Relaxed point defects in Co5Fe4 (I4/mmm)

Each is one defect in a periodic cell, named by the atoms that it adds and removes. Nearby atoms may have rearranged, and its site needn't be the most stable one. Unless it was free, the lattice is the bulk crystal's, which may come from another functional.

One Fe vacancy (Co60Fe47, net moment 247.5 μB), relaxed in r2SCAN:
107
Lattice="5.6636 8.4954 0 5.6636 -8.4954 0 -1.4159 4.2477 -12.7457" pbc="T T T"
Fe 5.66 -2.83 -11.324
Fe 2.829 0.003 -11.322
Fe 5.661 0.001 -11.322
Fe -0.002 2.834 -11.321
Fe 2.829 2.835 -11.322
Fe 5.663 2.833 -11.322
Fe 8.494 2.831 -11.32
Fe 2.83 5.666 -11.323
Fe 5.664 5.665 -11.324
Fe 8.494 5.664 -11.326
Fe 2.83 8.496 -11.321
Fe 5.664 8.497 -11.32
Co 4.243 -4.244 -9.912
Co 4.243 -1.416 -9.915
Co 7.074 -1.416 -9.914
Co 1.412 1.419 -9.91
Co 4.246 1.418 -9.913
Co 7.077 1.417 -9.911
Co 1.41 4.251 -9.914
Co 4.249 4.25 -9.916
Co 7.081 4.25 -9.915
Co 4.249 7.08 -9.915
Co 7.081 7.079 -9.914
Co 4.248 9.912 -9.91
Fe 2.83 -2.831 -8.452
Fe 5.647 -2.832 -8.462
Fe 2.83 -0.007 -8.462
Fe 5.651 -0.008 -8.465
Fe 8.494 0.001 -8.474
Fe -0.017 2.846 -8.46
Fe 2.83 2.833 -8.474
Fe 5.673 2.842 -8.465
Fe 8.495 2.844 -8.46
Fe 2.83 5.665 -8.475
Fe 5.674 5.665 -8.464
Fe 5.675 8.486 -8.463
Co 4.229 -4.229 -7.053
Co 4.239 -1.419 -7.075
Co 7.077 -1.418 -7.091
Co 1.41 1.427 -7.088
Co 4.249 1.426 -7.091
Co 7.077 1.412 -7.089
Co 1.418 4.251 -7.094
Co 4.243 4.25 -7.096
Co 7.082 4.255 -7.074
Co 4.243 7.078 -7.094
Co 7.088 7.072 -7.069
Co 4.249 9.905 -7.091
Co 5.656 -5.657 -5.651
Co 5.666 -2.832 -5.667
Co 2.83 0.004 -5.668
Co 5.654 -0.005 -5.651
Co 8.495 2.824 -5.669
Co 5.663 5.665 -5.666
Co 5.664 8.494 -5.65
Co 8.494 -0.006 -5.649
Co 2.83 2.839 -5.646
Co 5.668 2.842 -5.649
Co 2.833 5.663 -5.646
Co 4.193 -4.196 -4.338
Fe 7.063 -4.245 -4.273
Fe 4.202 -1.477 -4.321
Fe 1.449 -1.448 -4.314
Fe 7.071 -1.416 -4.276
Fe 1.413 1.414 -4.275
Fe 4.247 1.41 -4.275
Fe 7.077 1.422 -4.277
Fe 9.91 1.431 -4.273
Fe 4.256 4.249 -4.273
Fe 7.143 4.293 -4.319
Fe 4.252 7.081 -4.273
Co 5.654 -5.655 -2.846
Co 2.832 -2.831 -2.825
Co 5.652 -2.831 -2.844
Co 2.831 -0.007 -2.846
Co 5.654 -0.008 -2.846
Co 8.494 0 -2.838
Co 2.83 2.836 -2.838
Co 5.672 2.841 -2.846
Co 8.494 2.84 -2.844
Co 2.83 5.664 -2.836
Co 5.673 5.664 -2.845
Co 5.668 8.491 -2.844
Fe 4.247 -4.248 -1.442
Fe 7.073 -4.245 -1.433
Fe 1.416 -1.415 -1.432
Fe 4.246 -1.414 -1.433
Fe 7.073 -1.417 -1.433
Fe 1.413 1.417 -1.436
Fe 4.248 1.418 -1.436
Fe 7.078 1.418 -1.437
Fe 9.91 1.419 -1.436
Fe 7.079 4.249 -1.432
Fe 4.251 4.251 -1.431
Fe 4.251 7.078 -1.431
Co 5.66 -5.661 -0.006
Co 2.831 -2.831 -0.002
Co 5.66 -2.831 -0.004
Co 8.494 -2.831 -0.004
Co 2.83 0.004 -0.006
Co 5.662 0.002 -0.006
Co 8.494 0 -0.006
Co 2.83 2.834 -0.005
Co 5.663 2.833 -0.005
Co 8.495 2.833 -0.006
Co 5.663 5.664 -0.002
Co 5.662 8.497 -0.005

One Co vacancy (Co59Fe48, net moment 248.4 μB), relaxed in r2SCAN:
107
Lattice="5.6636 8.4954 0 5.6636 -8.4954 0 -1.4159 4.2477 -12.7457" pbc="T T T"
Fe 5.664 -2.831 -11.321
Fe 2.831 0 -11.316
Fe 5.664 0 -11.317
Fe 0.001 2.83 -11.32
Fe 2.828 2.834 -11.32
Fe 5.667 2.834 -11.32
Fe 8.495 2.83 -11.32
Fe 2.828 5.662 -11.32
Fe 5.668 5.662 -11.319
Fe 8.495 5.664 -11.32
Fe 2.831 8.496 -11.316
Fe 5.665 8.495 -11.316
Co 4.248 -4.248 -9.923
Co 4.248 -1.423 -9.906
Co 7.072 -1.423 -9.906
Co 1.409 1.423 -9.906
Co 4.248 1.418 -9.914
Co 7.087 1.422 -9.906
Co 1.406 4.248 -9.908
Co 4.248 4.248 -9.915
Co 7.09 4.247 -9.907
Co 4.248 7.078 -9.914
Co 7.087 7.072 -9.905
Co 4.248 9.919 -9.906
Fe 2.831 -0.005 -8.475
Fe 5.665 -0.005 -8.475
Fe 8.494 0.004 -8.476
Fe 2.826 2.832 -8.476
Fe 5.669 2.832 -8.476
Fe 2.826 5.663 -8.476
Fe 5.669 5.663 -8.476
Fe 5.665 8.5 -8.476
Fe 2.871 -2.871 -8.433
Fe 5.625 -2.871 -8.434
Fe -0.039 2.871 -8.434
Fe 8.535 2.87 -8.434
Co 4.248 -1.412 -7.08
Co 7.076 -1.421 -7.098
Co 1.412 1.421 -7.098
Co 4.248 1.42 -7.1
Co 7.083 1.421 -7.098
Co 1.418 4.248 -7.082
Co 4.248 4.248 -7.102
Co 7.078 4.247 -7.082
Co 4.248 7.075 -7.101
Co 7.084 7.075 -7.098
Co 4.248 9.907 -7.08
Co 5.654 -5.655 -5.679
Co 2.84 -2.84 -5.678
Co 5.655 -2.84 -5.679
Co 2.829 0.008 -5.657
Co 5.666 0.008 -5.657
Co 8.493 -0.008 -5.658
Co 2.835 2.833 -5.654
Co 5.66 2.833 -5.654
Co 8.504 2.84 -5.678
Co 2.835 5.663 -5.654
Co 5.66 5.662 -5.654
Co 5.666 8.488 -5.658
Fe 4.248 -4.247 -4.296
Fe 1.428 -1.426 -4.285
Fe 4.248 -1.425 -4.288
Fe 7.067 -1.426 -4.286
Fe 1.403 1.426 -4.286
Fe 4.247 1.415 -4.274
Fe 7.092 1.426 -4.285
Fe 9.911 1.425 -4.288
Fe 1.404 4.248 -4.286
Fe 4.248 4.248 -4.274
Fe 7.091 4.248 -4.286
Fe 4.248 7.08 -4.274
Co 5.661 -5.661 -2.836
Co 2.834 -2.833 -2.836
Co 5.661 -2.833 -2.836
Co 2.83 0.001 -2.839
Co 5.665 0.001 -2.839
Co 8.495 -0.001 -2.838
Co 2.829 2.833 -2.835
Co 5.667 2.833 -2.835
Co 8.498 2.834 -2.836
Co 2.829 5.662 -2.835
Co 5.667 5.662 -2.835
Co 5.665 8.495 -2.839
Fe 4.248 -4.247 -1.425
Fe 7.078 -4.247 -1.427
Fe 1.416 -1.416 -1.429
Fe 4.248 -1.414 -1.43
Fe 7.078 -1.416 -1.429
Fe 1.414 1.416 -1.429
Fe 4.248 1.417 -1.428
Fe 7.08 1.416 -1.429
Fe 9.912 1.414 -1.43
Fe 4.248 4.247 -1.427
Fe 7.081 4.247 -1.427
Fe 4.248 7.078 -1.428
Co 5.663 -5.663 0.001
Co 2.832 -2.832 0
Co 5.663 -2.831 0
Co 8.496 -2.832 0
Co 0 -0.001 -0.003
Co 2.831 0.001 -0.002
Co 5.664 0.001 -0.001
Co 8.496 -0.001 -0.003
Co 2.831 2.832 0
Co 5.664 2.831 0
Co 8.496 2.831 0
Co 5.664 5.662 0.001
